Relaxed structures: P-3m1 ZrTe2(0001) on P4/mbm RbAlF4(100)

9 cells of ZrTe2(0001) on 4 of RbAlF4(100), with [1-210] along [021]; the film is strained by +4.2% and −2.1% in the plane and −1.2% along its normal. The learned potential PET-MAD placed the film on the substrate, for up to three pairs of terminations. DFT then relaxed up to 6 Å on each side of the interface, with the rest of the substrate held and the rest of the film rigid, and the same atoms of each slab alone.

The interface (32 Al, 128 F, 32 Rb, 36 Te and 18 Zr atoms), relaxed in r2SCAN+rVV10:
246
Lattice="10.149 6.233 0 -10.149 6.233 0 0 0 46.08" pbc="T T F"
F -6.169 6.239 6.645
F -1.094 6.239 6.645
F 3.98 6.239 6.645
F 9.055 6.239 6.645
Rb -0.214 3.125 7.202
Rb 4.861 3.125 7.202
Rb -0.214 9.358 7.202
Rb 4.861 9.358 7.202
F 2.243 1.668 7.37
F -2.83 4.573 7.365
F 2.244 4.573 7.365
F 7.318 4.573 7.365
F -2.832 7.901 7.37
F 2.243 7.901 7.37
F 7.317 7.901 7.37
F 2.244 10.806 7.365
Al -7.544 6.237 7.69
Al -2.469 6.237 7.69
Al 2.605 6.237 7.69
Al 7.68 6.237 7.69
F -9.119 6.235 8.678
F -4.045 6.235 8.678
F 1.03 6.235 8.678
F 6.104 6.235 8.678
F -6.637 6.235 9.204
F -1.562 6.235 9.204
F 3.512 6.235 9.204
F 8.587 6.235 9.204
Rb -2.596 3.118 10.08
Rb 2.479 3.118 10.08
F -5.108 4.475 10.148
F -0.033 4.475 10.148
F 5.041 4.475 10.148
Rb -2.596 9.351 10.08
Rb 2.479 9.351 10.08
F -0.033 10.708 10.148
F -0.033 1.76 10.154
Al -10.14 6.234 10.188
Al -5.065 6.234 10.188
Al 0.009 6.234 10.188
Al 5.083 6.234 10.188
F -5.108 7.993 10.154
F -0.033 7.993 10.154
F 5.041 7.993 10.154
F -8.631 6.233 11.207
F -3.557 6.233 11.207
F 1.518 6.233 11.207
F 6.592 6.233 11.207
F -6.085 6.231 11.711
F -1.01 6.231 11.711
F 4.064 6.231 11.711
F 9.139 6.231 11.711
F -2.537 1.762 12.729
F 2.537 1.762 12.729
Rb -5.074 3.116 12.729
Rb 0 3.116 12.729
Rb 5.074 3.116 12.729
F -2.537 4.471 12.729
F 2.537 4.471 12.729
Al -7.612 6.233 12.729
Al -2.537 6.233 12.729
Al 2.537 6.233 12.729
Al 7.612 6.233 12.729
F -2.537 7.995 12.729
F 2.537 7.995 12.729
Rb 0 9.349 12.729
F -2.537 10.704 12.729
F 2.537 10.704 12.729
F -9.127 6.233 13.751
F -4.053 6.233 13.751
F 1.022 6.233 13.751
F 6.096 6.233 13.751
F -6.59 6.233 14.244
F -1.515 6.233 14.244
F 3.559 6.233 14.244
F 8.634 6.233 14.244
Al 0 0 15.266
F 0 1.762 15.266
Rb -2.537 3.116 15.266
Rb 2.537 3.116 15.266
F -5.074 4.471 15.266
F 0 4.471 15.266
F 5.074 4.471 15.266
Al -5.074 6.233 15.266
Al 0 6.233 15.266
Al 5.074 6.233 15.266
F -5.074 7.995 15.266
F 0 7.995 15.266
F 5.074 7.995 15.266
Rb -2.537 9.35 15.266
Rb 2.537 9.35 15.266
F 0 10.703 15.266
F -8.634 6.233 16.289
F -3.559 6.233 16.289
F 1.515 6.233 16.289
F 6.59 6.233 16.289
F -6.096 6.233 16.782
F -1.022 6.233 16.782
F 4.052 6.233 16.782
F 9.127 6.233 16.782
F -2.537 1.762 17.804
F 2.537 1.762 17.804
Rb -5.074 3.116 17.804
Rb 0 3.116 17.804
Rb 5.074 3.116 17.804
F -2.537 4.471 17.804
F 2.537 4.471 17.804
Al -7.612 6.233 17.804
Al -2.537 6.233 17.804
Al 2.537 6.233 17.804
Al 7.612 6.233 17.804
F -2.537 7.995 17.804
F 2.537 7.995 17.804
Rb 0 9.349 17.804
F -2.537 10.704 17.804
F 2.537 10.704 17.804
F -9.127 6.233 18.826
F -4.053 6.233 18.826
F 1.022 6.233 18.826
F 6.096 6.233 18.826
F -6.59 6.233 19.319
F -1.515 6.233 19.319
F 3.559 6.233 19.319
F 8.634 6.233 19.319
Al 0 0 20.341
F 0 1.762 20.341
Rb -2.537 3.116 20.341
Rb 2.537 3.116 20.341
F -5.074 4.471 20.341
F 0 4.471 20.341
F 5.074 4.471 20.341
Al -5.074 6.233 20.341
Al 0 6.233 20.341
Al 5.074 6.233 20.341
F -5.074 7.995 20.341
F 0 7.995 20.341
F 5.074 7.995 20.341
Rb -2.537 9.35 20.341
Rb 2.537 9.35 20.341
F 0 10.703 20.341
F -8.617 6.209 21.34
F -3.544 6.25 21.349
F 1.535 6.211 21.344
F 6.608 6.261 21.341
F -1.015 6.222 21.863
F 4.059 6.249 21.861
F 9.135 6.206 21.857
F -6.091 6.257 21.864
F -2.629 10.683 22.844
F -2.51 1.73 22.941
F 2.452 1.778 22.858
F -2.587 4.465 22.879
Al -7.613 6.25 22.868
Al -2.528 6.223 22.874
Al 7.622 6.212 22.866
Al 2.547 6.253 22.873
F -2.54 7.98 22.928
F 2.469 8.012 22.868
F 2.546 10.729 22.935
Rb -0.082 3.187 22.974
F 2.544 4.497 22.951
Rb -5.138 9.277 22.956
Rb 5.027 9.284 22.983
Rb -0.043 9.422 22.976
F -9.191 6.225 23.833
F -4.098 6.216 23.844
F 0.959 6.24 23.824
F 6.045 6.25 23.829
F 8.636 6.051 24.37
F -1.528 6.177 24.397
F -6.617 6.359 24.386
F 3.565 6.352 24.382
Al 0.05 0.107 25.343
Al -5.038 6.193 25.331
Al 5.154 6.191 25.347
Al 0.069 6.257 25.345
F -0.478 1.747 25.462
F -5.474 4.517 25.487
F 4.732 4.524 25.524
F -0.315 7.927 25.608
Rb 2.372 3.039 25.678
F -0.231 4.6 25.718
F -5.218 7.885 25.653
Rb -2.706 9.539 25.696
F 4.887 7.836 25.794
Rb -2.774 3.294 25.923
Rb 2.365 9.169 25.883
F -0.132 10.94 25.869
F 1.476 6.333 26.341
F -8.722 6.662 26.337
F -3.74 5.999 26.449
F 6.546 6.021 26.356
Te -1.813 1.258 29.2
Te -5.212 3.357 29.203
Te 1.54 3.369 29.247
Te -8.593 5.418 29.241
Te 4.934 5.437 29.222
Te -1.806 5.454 29.209
Te -5.206 7.517 29.214
Te 1.549 7.519 29.269
Te -1.797 9.594 29.255
Zr -2.895 3.361 30.939
Zr 0.479 1.261 30.976
Zr 3.859 3.356 30.976
Zr -6.294 5.439 30.969
Zr 0.473 5.447 31.006
Zr 7.222 5.443 30.974
Zr -2.92 7.503 30.974
Zr 3.856 7.513 30.983
Zr 0.485 9.597 31.026
Te -0.629 3.347 32.719
Te -3.997 5.421 32.713
Te 2.765 5.434 32.739
Te -7.387 7.512 32.727
Te -0.639 7.514 32.748
Te 6.155 7.529 32.716
Te -4.005 9.591 32.723
Te 2.788 9.597 32.747
Te -0.638 11.678 32.74
Te -1.696 1.282 35.938
Te -5.08 3.359 35.938
Te 1.687 3.359 35.938
Te -8.463 5.437 35.938
Te -1.697 5.437 35.938
Te 5.07 5.437 35.938
Te -5.08 7.515 35.938
Te 1.686 7.515 35.938
Te -1.696 9.592 35.938
Zr 0.592 1.272 37.679
Zr -2.791 3.35 37.679
Zr 3.975 3.35 37.679
Zr -6.174 5.427 37.679
Zr 0.592 5.428 37.679
Zr 7.358 5.428 37.679
Zr -2.791 7.505 37.679
Zr 3.975 7.505 37.679
Zr 0.592 9.583 37.679
Te -0.492 3.357 39.423
Te -3.875 5.435 39.423
Te 2.891 5.435 39.423
Te -7.258 7.513 39.423
Te -0.492 7.513 39.423
Te 6.274 7.513 39.423
Te -3.875 9.59 39.423
Te 2.891 9.59 39.423
Te -0.492 11.668 39.423

The strained slab of P-3m1 ZrTe2(0001) alone (36 Te and 18 Zr atoms), relaxed in r2SCAN+rVV10:
54
Lattice="10.149 6.233 0 -10.149 6.233 0 0 0 24" pbc="T T F"
Te -1.834 1.283 6.903
Te -5.216 3.362 6.902
Te 1.549 3.363 6.902
Te -8.597 5.439 6.904
Te -1.835 5.439 6.902
Te 4.932 5.44 6.904
Te -5.215 7.515 6.901
Te 1.549 7.517 6.903
Te -1.834 9.594 6.903
Zr 0.469 1.276 8.648
Zr -2.916 3.353 8.649
Zr 3.85 3.354 8.648
Zr -6.294 5.434 8.647
Zr 0.466 5.431 8.649
Zr 7.235 5.43 8.649
Zr -2.914 7.51 8.647
Zr 3.85 7.509 8.65
Zr 0.471 9.587 8.649
Te -0.631 3.363 10.393
Te -4.016 5.44 10.392
Te 2.752 5.441 10.394
Te -7.396 7.518 10.393
Te -0.632 7.518 10.392
Te 6.134 7.518 10.393
Te -4.013 9.595 10.392
Te 2.753 9.597 10.394
Te -0.629 11.674 10.392
Te -1.663 1.289 13.613
Te -5.046 3.367 13.613
Te 1.72 3.367 13.613
Te -8.429 5.444 13.613
Te -1.663 5.444 13.613
Te 5.103 5.444 13.613
Te -5.046 7.522 13.613
Te 1.72 7.522 13.613
Te -1.663 9.6 13.613
Zr 0.625 1.279 15.354
Zr -2.758 3.357 15.354
Zr 4.008 3.357 15.354
Zr -6.141 5.435 15.354
Zr 0.625 5.435 15.354
Zr 7.391 5.435 15.354
Zr -2.758 7.512 15.354
Zr 4.008 7.512 15.354
Zr 0.625 9.59 15.354
Te -0.459 3.365 17.099
Te -3.842 5.442 17.099
Te 2.924 5.442 17.099
Te -7.225 7.52 17.099
Te -0.459 7.52 17.099
Te 6.307 7.52 17.099
Te -3.842 9.598 17.099
Te 2.924 9.598 17.099
Te -0.459 11.675 17.099

The interface (32 Al, 128 F, 32 Rb, 36 Te and 18 Zr atoms), relaxed in r2SCAN+rVV10:
246
Lattice="10.149 6.233 0 -10.149 6.233 0 0 0 48" pbc="T T F"
F -8.705 6.242 7.282
F -3.631 6.242 7.282
F 1.444 6.242 7.282
F 6.518 6.242 7.282
Rb -4.754 3.124 8.17
Rb 0.32 3.124 8.17
Rb -4.754 9.357 8.17
Rb 0.32 9.357 8.17
F -2.081 1.639 8.451
F -7.161 4.606 8.456
F -2.087 4.606 8.456
F 2.988 4.606 8.456
F -7.155 7.872 8.451
F -2.081 7.872 8.451
F 2.994 7.872 8.451
F -2.087 10.839 8.456
Al -7.687 6.241 8.672
Al -2.613 6.241 8.672
Al 2.461 6.241 8.672
Al 7.536 6.241 8.672
F -9.095 6.246 9.739
F -4.021 6.246 9.739
F 1.054 6.246 9.739
F 6.128 6.246 9.739
F -6.607 6.242 10.206
F -1.533 6.242 10.206
F 3.542 6.242 10.206
F 8.616 6.242 10.206
Rb -2.471 3.122 11.129
Rb 2.603 3.122 11.129
Rb -2.472 9.355 11.129
Rb 2.603 9.355 11.129
F 0.017 1.761 11.202
F -5.057 4.479 11.185
F 0.018 4.479 11.185
F 5.092 4.479 11.185
Al -5.089 6.237 11.243
Al -0.015 6.237 11.243
Al 5.06 6.237 11.243
Al 10.134 6.237 11.243
F -5.057 7.994 11.202
F 0.017 7.994 11.202
F 5.091 7.994 11.202
F 0.018 10.712 11.185
F -8.639 6.233 12.262
F -3.564 6.233 12.262
F 1.51 6.233 12.262
F 6.585 6.233 12.262
F -6.095 6.23 12.753
F -1.02 6.23 12.753
F 4.054 6.23 12.753
F 9.128 6.23 12.753
F -2.537 1.762 13.78
F 2.537 1.762 13.78
Rb -5.074 3.116 13.78
Rb 0 3.116 13.78
Rb 5.074 3.116 13.78
F -2.537 4.471 13.78
F 2.537 4.471 13.78
Al -7.612 6.233 13.78
Al -2.537 6.233 13.78
Al 2.537 6.233 13.78
Al 7.612 6.233 13.78
F -2.537 7.995 13.78
F 2.537 7.995 13.78
Rb 0 9.349 13.78
F -2.537 10.704 13.78
F 2.537 10.704 13.78
F -9.127 6.233 14.802
F -4.053 6.233 14.802
F 1.022 6.233 14.802
F 6.096 6.233 14.802
F -6.59 6.233 15.295
F -1.515 6.233 15.295
F 3.559 6.233 15.295
F 8.634 6.233 15.295
Al 0 0 16.317
F 0 1.762 16.317
Rb -2.537 3.116 16.317
Rb 2.537 3.116 16.317
F -5.074 4.471 16.317
F 0 4.471 16.317
F 5.074 4.471 16.317
Al -5.074 6.233 16.317
Al 0 6.233 16.317
Al 5.074 6.233 16.317
F -5.074 7.995 16.317
F 0 7.995 16.317
F 5.074 7.995 16.317
Rb -2.537 9.35 16.317
Rb 2.537 9.35 16.317
F 0 10.703 16.317
F -8.634 6.233 17.339
F -3.559 6.233 17.339
F 1.515 6.233 17.339
F 6.59 6.233 17.339
F -6.096 6.233 17.832
F -1.022 6.233 17.832
F 4.052 6.233 17.832
F 9.127 6.233 17.832
F -2.537 1.762 18.854
F 2.537 1.762 18.854
Rb -5.074 3.116 18.854
Rb 0 3.116 18.854
Rb 5.074 3.116 18.854
F -2.537 4.471 18.854
F 2.537 4.471 18.854
Al -7.612 6.233 18.854
Al -2.537 6.233 18.854
Al 2.537 6.233 18.854
Al 7.612 6.233 18.854
F -2.537 7.995 18.854
F 2.537 7.995 18.854
Rb 0 9.349 18.854
F -2.537 10.704 18.854
F 2.537 10.704 18.854
F -9.127 6.233 19.876
F -4.053 6.233 19.876
F 1.022 6.233 19.876
F 6.096 6.233 19.876
F -6.59 6.233 20.37
F -1.515 6.233 20.37
F 3.559 6.233 20.37
F 8.634 6.233 20.37
Al 0 0 21.392
F 0 1.762 21.392
Rb -2.537 3.116 21.392
Rb 2.537 3.116 21.392
F -5.074 4.471 21.392
F 0 4.471 21.392
F 5.074 4.471 21.392
Al -5.074 6.233 21.392
Al 0 6.233 21.392
Al 5.074 6.233 21.392
F -5.074 7.995 21.392
F 0 7.995 21.392
F 5.074 7.995 21.392
Rb -2.537 9.35 21.392
Rb 2.537 9.35 21.392
F 0 10.703 21.392
F -8.63 6.177 22.411
F 1.51 6.194 22.427
F 6.605 6.303 22.398
F -3.562 6.358 22.431
F -1.04 6.187 22.883
F 9.135 6.189 22.898
F -6.098 6.259 22.906
F 4.05 6.274 22.909
F -2.699 4.427 23.794
F -2.62 10.666 23.844
F 2.463 1.758 23.907
Al -7.628 6.241 23.922
Al -2.549 6.167 23.927
Al 2.523 6.233 23.935
Al 7.614 6.189 23.904
Rb 0.047 3.273 23.997
F 2.64 4.48 23.998
F 2.466 7.988 23.958
Rb -5.012 9.146 24.043
Rb 5.152 9.141 24.034
Rb 0.041 9.504 23.996
F 2.638 10.716 24.01
F -2.381 1.703 24.056
F -2.332 7.9 24.167
F 6.096 6.275 24.908
F -9.136 6.138 24.966
F 1.023 6.139 24.993
F -4.028 6.295 25
F -1.412 5.78 25.34
F 8.691 5.963 25.391
F 3.599 6.326 25.435
F -6.548 6.356 25.415
Al -0.108 0.187 26.448
F 0.477 1.817 26.414
F 5.532 4.479 26.441
Al 5.05 6.149 26.428
Al -0.146 6.348 26.447
F -4.646 4.456 26.454
Al -5.163 6.108 26.483
F 0.339 8.007 26.452
F 5.546 7.761 26.766
Rb 2.755 9.553 26.809
F -4.681 7.695 26.926
Rb -2.302 9.226 27.01
Rb -2.3 3.094 27.095
Rb 2.839 3.354 27.102
F 0.474 11.169 27.07
F 0.564 4.969 27.155
F -1.39 6.61 27.626
F 8.917 6.795 27.71
F -6.189 5.813 27.837
F 4.129 5.947 27.863
Te -0.491 3.306 30.5
Te -3.881 5.391 30.467
Te 6.257 7.448 30.48
Te -7.284 7.457 30.499
Te -0.492 7.472 30.524
Te 2.866 9.536 30.524
Te -3.904 9.552 30.495
Te -0.508 11.611 30.508
Te 2.85 5.393 30.551
Zr -1.599 1.217 32.246
Zr -4.957 3.31 32.23
Zr -1.596 5.398 32.249
Zr -4.982 7.457 32.235
Zr 1.785 3.307 32.279
Zr -8.368 5.394 32.26
Zr 5.159 5.394 32.26
Zr 1.784 7.458 32.298
Zr -1.584 9.546 32.26
Te 0.681 1.228 34.014
Te -2.686 3.307 33.992
Te 4.092 3.296 34.002
Te -6.065 5.381 33.987
Te 0.674 5.376 34.029
Te 7.452 5.387 34.007
Te -2.699 7.463 33.996
Te 4.092 7.479 34.01
Te 0.692 9.552 34.026
Te -0.375 3.308 37.22
Te -3.758 5.386 37.22
Te 3.008 5.386 37.22
Te -7.141 7.464 37.22
Te -0.375 7.464 37.22
Te 6.391 7.464 37.22
Te -3.758 9.541 37.22
Te 3.008 9.541 37.22
Te -0.375 11.619 37.22
Zr -1.469 1.221 38.961
Zr -4.852 3.299 38.961
Zr 1.914 3.299 38.961
Zr -8.235 5.377 38.961
Zr -1.469 5.377 38.961
Zr 5.297 5.377 38.961
Zr -4.852 7.454 38.961
Zr 1.914 7.454 38.961
Zr -1.469 9.532 38.961
Te 0.83 1.229 40.705
Te -2.553 3.307 40.705
Te 4.213 3.307 40.705
Te -5.936 5.384 40.705
Te 0.83 5.384 40.705
Te 7.596 5.384 40.705
Te -2.553 7.462 40.705
Te 4.213 7.462 40.705
Te 0.83 9.54 40.705
